Relaxed crystal structures

Cs2NaBiF6 (Fm-3m), relaxed in HSEsol:
{"group": "Fm-3m", "cell": {"a": 9.113}, "sites": [["Cs", "8c", 0.25, 0.25, 0.25], ["Na", "4a", 0, 0, 0], ["Bi", "4b", 0.5, 0.5, 0.5], ["F", "24e", 0.2536, 0, 0]]}

CsNaBi2O4 (C2), relaxed in HSEsol:
{"group": "C2", "cell": {"a": 8.352, "b": 8.074, "c": 5.96, "beta": 125.42}, "sites": [["Bi", "2a", 0, 0.108, 0], ["Bi", "2b", 0, 0.9092, 0.5], ["Na", "2a", 0, 0.6876, 0], ["Cs", "2b", 0, 0.3924, 0.5], ["O", "4c", 0.8391, 0.9337, 0.0369], ["O", "4c", 0.1812, 0.0746, 0.4836]]}

Cs2NaBiO3 (R3m), relaxed in HSEsol:
{"group": "R3m", "cell": {"a": 6.61, "c": 15.479}, "sites": [["Bi", "3a", 0, 0, 0], ["Na", "3a", 0, 0, 0.4322], ["Cs", "3a", 0, 0, 0.2269], ["Cs", "3a", 0, 0, 0.7375], ["O", "9b", 0.1523, 0.3046, 0.065]]}

CsNaBiF7 (R3m), relaxed in HSEsol:
{"group": "R3m", "cell": {"a": 6.371, "c": 14.443}, "sites": [["Cs", "3a", 0, 0, 0], ["Na", "3a", 0, 0, 0.2546], ["Bi", "3a", 0, 0, 0.7314], ["F", "3a", 0, 0, 0.5931], ["F", "9b", 0.1416, 0.8584, 0.8226], ["F", "9b", 0.1552, 0.8448, 0.3608]]}
